Relaxed structures from a DFT study of Er on Hf's site in HfZrO4 (P-1)

They can include metastable forms and reference structures, such as a clean host or a free molecule. Learned potentials proposed many of the starting structures, and made any amorphous part.

A periodic cell (ErHf11O48Zr12, net moment 1 μB), relaxed in DD-RSH-CAM:
72
Lattice="-6.0065 5.1987 -5.2178 -6.0416 -5.2094 -5.2139 -3.3502 0.0228 10.493" pbc="T T T"
O -8.547 -0.927 -7.017
Zr -10.255 0.189 -6.734
Hf -7.367 -2.409 -6.288
Hf -7.377 2.783 -6.295
O -9.077 1.701 -5.991
O -10.943 -1.275 -5.32
O -6.261 -4.007 -5.185
O -6.249 1.271 -5.083
O -11.375 1.273 -5.043
O -8.117 -1.729 -4.401
O -8.101 3.495 -4.429
Hf -9.836 -2.81 -4.108
Hf -9.808 2.389 -4.113
Zr -12.064 -0.193 -3.66
Zr -6.945 -0.211 -3.674
O -8.621 0.904 -3.365
O -10.523 -1.334 -2.7
O -5.336 3.858 -2.736
O -5.424 -1.253 -2.616
O -10.906 1.378 -2.456
O -5.803 1.369 -2.461
O -5.859 -3.896 -2.401
O -7.722 -0.909 -1.794
O -2.542 -0.91 -1.837
O -7.636 4.31 -1.811
O -12.803 -0.825 -1.721
Zr -14.603 0.124 -1.522
Zr -9.371 0.22 -1.481
Zr -4.243 0.222 -1.494
Hf -6.459 2.825 -1.065
Hf -6.475 -2.371 -1.045
O -3.049 1.718 -0.767
O -8.184 -3.466 -0.739
O -8.167 1.716 -0.741
O -10.05 -1.263 -0.084
O -4.903 -1.267 -0.068
O -10.488 1.295 0.162
O -5.36 1.271 0.153
O -7.229 -1.698 0.822
O -12.343 -1.75 0.851
O -7.191 3.487 0.851
Hf -8.946 -2.798 1.127
Hf -8.9 2.379 1.13
Zr -0.883 -0.209 1.517
Zr -11.17 -0.23 1.584
Zr -6.029 -0.214 1.552
O -2.579 0.915 1.836
O -7.783 -4.32 1.857
O -12.84 0.803 1.89
O -7.721 0.89 1.873
O -9.587 -1.339 2.536
O -4.429 -1.304 2.522
O -9.589 3.867 2.535
O -10.071 -3.84 2.759
O -10.026 1.352 2.79
O -4.899 1.356 2.764
O -6.784 -0.955 3.431
Zr -3.29 0.273 3.72
Zr -8.482 0.222 3.758
Hf -5.417 -2.289 4.153
Hf -5.574 2.828 4.178
O -7.184 -3.523 4.357
O -7.28 1.717 4.471
O -9.206 -1.209 5.131
O -3.901 -1.224 5.119
O -9.141 3.904 5.14
O -4.467 1.298 5.363
O -6.201 -1.649 5.971
Er -8.044 -2.733 6.435
Hf -8.034 2.4 6.367
Zr -5.153 -0.178 6.767
O -6.864 0.893 7.099
